Relaxed surfaces of GaVO4 (Cmcm)

Miller indices refer to the conventional cell with roughly a = 5.6 Å, b = 8.2 Å, c = 6.0 Å. A slab's termination, or an adsorbate's site, needn't be the most stable one. Unless it was free, the lattice is the bulk crystal's, which may come from another functional.

A (110) slab with H2O added as an adsorbate (8 Ga, 2 H, 33 O and 8 V atoms), relaxed in r2SCAN+rVV10+U with the first 14 atoms held:
51
Lattice="4.9315 5.9848 0 -4.9315 5.9848 0 0 0 26.0312" pbc="T T F"
O -2.353 4.492 6.198
O 2.577 4.492 6.197
V -2.576 4.492 7.753
V 2.354 4.492 7.751
O 1.425 3.094 8.24
O -3.506 5.89 8.241
O 1.424 5.889 8.24
O 1.426 9.08 8.241
O -0.918 4.492 8.617
O -0.918 10.477 8.615
Ga 0.102 3.133 9.499
Ga 0.101 5.852 9.501
Ga 0.1 9.118 9.498
Ga 0.101 11.837 9.499
O 0.809 1.497 10.347
O 0.809 7.489 10.345
O -1.568 2.816 10.472
O -1.569 6.168 10.473
O 3.363 6.195 10.492
O -1.568 8.774 10.494
O 0.728 4.494 10.741
O 0.694 10.477 10.781
V -2.432 7.466 11
V 2.5 7.503 10.998
V 0.659 4.49 12.513
V 0.643 10.478 12.563
O -2.475 7.431 12.786
O 2.455 7.533 12.785
O -0.192 3.173 13.007
O -0.191 5.8 13.026
O 4.712 5.798 13.079
O -0.218 9.17 13.076
O -2.608 4.494 13.212
O 2.343 4.492 13.18
Ga 3.017 6.144 14.004
Ga -1.91 8.823 14
Ga -1.821 2.934 14.107
Ga -1.825 6.048 14.118
O -0.888 1.48 14.938
O -0.887 7.504 14.942
O 1.664 2.923 15.256
O 1.659 6.058 15.263
O 1.723 8.868 15.344
O -0.908 4.493 15.422
O -3.214 6.1 15.354
H 0.066 4.503 15.577
V 0.769 1.503 15.774
V 0.774 7.484 15.775
H -1.376 4.476 16.275
O 0.523 1.58 17.332
O 0.536 7.418 17.334

A (110) slab with H2O added as an adsorbate (8 Ga, 2 H, 33 O and 8 V atoms), relaxed in r2SCAN+rVV10+U with the first 14 atoms held:
51
Lattice="4.9315 5.9848 0 -4.9315 5.9848 0 0 0 26.0312" pbc="T T F"
O -2.353 4.492 6.198
O 2.577 4.492 6.197
V -2.576 4.492 7.753
V 2.354 4.492 7.751
O 1.425 3.094 8.24
O -3.506 5.89 8.241
O 1.424 5.889 8.24
O 1.426 9.08 8.241
O -0.918 4.492 8.617
O -0.918 10.477 8.615
Ga 0.102 3.133 9.499
Ga 0.101 5.852 9.501
Ga 0.1 9.118 9.498
Ga 0.101 11.837 9.499
O 0.817 1.506 10.354
O 0.814 7.48 10.352
O -1.565 2.789 10.508
O -1.566 6.199 10.51
O 3.365 6.172 10.47
O -1.568 8.801 10.476
O 0.73 10.483 10.736
O 0.702 4.484 10.763
V -2.43 7.509 11.017
V 2.504 7.464 11.015
V 0.651 4.483 12.537
V 0.679 10.495 12.51
O 2.485 7.415 12.802
O -2.47 7.557 12.811
O -0.146 5.84 13.042
O 4.759 5.821 13.018
O -0.151 9.164 12.996
O -0.209 3.189 13.107
O -2.552 4.533 13.16
O 2.293 4.473 13.17
Ga -1.8 6.179 13.918
Ga -1.882 2.825 13.964
Ga 3.131 5.965 14.194
Ga -1.763 9.012 14.195
O -0.873 1.49 14.98
O -0.889 7.5 14.952
O -3.116 5.935 15.331
O 1.652 6.214 15.322
O 1.775 9.028 15.285
O -1.073 10.488 15.271
O 1.659 2.747 15.352
H -3.327 4.995 15.538
V 0.721 1.426 15.818
V 0.787 7.625 15.769
H 3.371 4.501 16.109
O 0.556 7.661 17.328
O 0.481 1.439 17.371

A (110) slab with NH3 added as an adsorbate (8 Ga, 3 H, 1 N, 32 O and 8 V atoms), relaxed in r2SCAN+rVV10+U with the first 14 atoms held:
52
Lattice="4.9315 5.9848 0 -4.9315 5.9848 0 0 0 26.0312" pbc="T T F"
O -2.353 4.492 6.198
O 2.577 4.492 6.197
V -2.576 4.492 7.753
V 2.354 4.492 7.751
O 1.425 3.094 8.24
O -3.506 5.89 8.241
O 1.424 5.889 8.24
O 1.426 9.08 8.241
O -0.918 4.492 8.617
O -0.918 10.477 8.615
Ga 0.102 3.133 9.499
Ga 0.101 5.852 9.501
Ga 0.1 9.118 9.498
Ga 0.101 11.837 9.499
O 0.804 1.498 10.33
O 0.804 7.486 10.35
O -1.561 2.813 10.475
O -1.576 6.172 10.47
O 3.373 6.192 10.502
O -1.578 8.787 10.467
O 0.712 4.484 10.759
O 0.705 10.473 10.78
V -2.442 7.48 10.959
V 2.505 7.502 11.014
V 0.648 4.471 12.533
V 0.656 10.443 12.561
O -2.521 7.477 12.75
O 2.468 7.542 12.782
O -0.225 5.778 13.037
O -0.182 3.162 13.061
O 4.736 5.766 13.083
O -0.224 9.14 13.057
O -2.601 4.468 13.235
O 2.343 4.49 13.182
Ga -1.907 6.112 13.962
Ga 3.016 6.168 13.975
Ga -1.897 8.844 13.99
Ga -1.745 3.022 14.325
O -0.908 7.459 14.892
O -0.865 1.431 14.963
O 1.673 6.032 15.249
O 1.691 2.849 15.255
O -3.155 6.041 15.352
O 1.648 8.823 15.353
H 0.04 4.546 15.748
V 0.805 1.437 15.768
N -0.912 4.178 15.845
V 0.733 7.42 15.755
H -1.551 4.903 16.187
H -0.865 3.499 16.612
O 0.551 1.546 17.326
O 0.461 7.325 17.31

A (110) slab with NH3 added as an adsorbate (8 Ga, 3 H, 1 N, 32 O and 8 V atoms), relaxed in r2SCAN+rVV10+U with the first 14 atoms held:
52
Lattice="4.9315 5.9848 0 -4.9315 5.9848 0 0 0 26.0312" pbc="T T F"
O -2.353 4.492 6.198
O 2.577 4.492 6.197
V -2.576 4.492 7.753
V 2.354 4.492 7.751
O 1.425 3.094 8.24
O -3.506 5.89 8.241
O 1.424 5.889 8.24
O 1.426 9.08 8.241
O -0.918 4.492 8.617
O -0.918 10.477 8.615
Ga 0.102 3.133 9.499
Ga 0.101 5.852 9.501
Ga 0.1 9.118 9.498
Ga 0.101 11.837 9.499
O 0.818 1.506 10.354
O 0.817 7.48 10.353
O -1.563 2.785 10.512
O -1.569 6.203 10.512
O 3.369 6.169 10.477
O -1.567 8.806 10.478
O 0.736 10.483 10.731
O 0.709 4.48 10.759
V -2.431 7.515 11.017
V 2.506 7.46 11.024
V 0.661 4.483 12.534
V 0.685 10.498 12.503
O 2.489 7.412 12.81
O -2.475 7.565 12.814
O 4.776 5.826 13.024
O -0.131 5.854 13.014
O -0.14 9.17 13.001
O -0.214 3.202 13.112
O -2.549 4.534 13.173
O 2.293 4.472 13.176
Ga -1.785 6.178 13.88
Ga -1.896 2.828 13.966
Ga 3.157 5.948 14.241
Ga -1.767 9.014 14.231
O -0.891 1.519 14.996
O -0.898 7.47 14.951
O -3.124 5.966 15.323
O 1.631 6.192 15.32
O 1.743 9.018 15.294
O 1.621 2.776 15.361
N -1.087 10.465 15.369
H -0.091 10.388 15.533
H -3.119 5.072 15.715
V 0.709 1.446 15.824
V 0.771 7.593 15.769
H 3.362 4.475 16.263
O 0.531 7.631 17.33
O 0.485 1.435 17.381

A (110) slab (8 Ga, 32 O and 8 V atoms), relaxed in r2SCAN+rVV10+U with the first 14 atoms held:
48
Lattice="4.9315 5.9848 0 -4.9315 5.9848 0 0 0 26.0312" pbc="T T F"
O -2.353 4.492 6.198
O 2.577 4.492 6.197
V -2.576 4.492 7.753
V 2.354 4.492 7.751
O 1.425 3.094 8.24
O -3.506 5.89 8.241
O 1.424 5.889 8.24
O 1.426 9.08 8.241
O -0.918 4.492 8.617
O -0.918 10.477 8.615
Ga 0.102 3.133 9.499
Ga 0.101 5.852 9.501
Ga 0.1 9.118 9.498
Ga 0.101 11.837 9.499
O 0.8 1.5 10.338
O 0.8 7.485 10.337
O -1.572 2.805 10.471
O -1.573 6.18 10.471
O 3.359 6.181 10.47
O -1.573 8.789 10.47
O 0.7 4.492 10.775
O 0.699 10.477 10.774
V -2.438 7.485 10.976
V 2.494 7.485 10.975
V 0.644 4.492 12.557
V 0.644 10.477 12.556
O -2.493 7.484 12.758
O 2.438 7.485 12.757
O -0.222 3.188 13.062
O -0.221 5.797 13.063
O 4.709 5.797 13.06
O -0.222 9.173 13.061
O -2.594 4.492 13.196
O 2.337 4.492 13.195
Ga -1.894 2.86 14.034
Ga -1.895 6.125 14.035
Ga 3.037 6.125 14.032
Ga -1.894 8.844 14.033
O -0.876 1.499 14.917
O -0.876 7.485 14.918
O 1.711 2.896 15.29
O -3.219 6.086 15.293
O 1.712 6.087 15.29
O 1.713 8.882 15.293
V 0.783 1.499 15.78
V 0.783 7.484 15.78
O 0.559 1.502 17.334
O 0.561 7.481 17.335
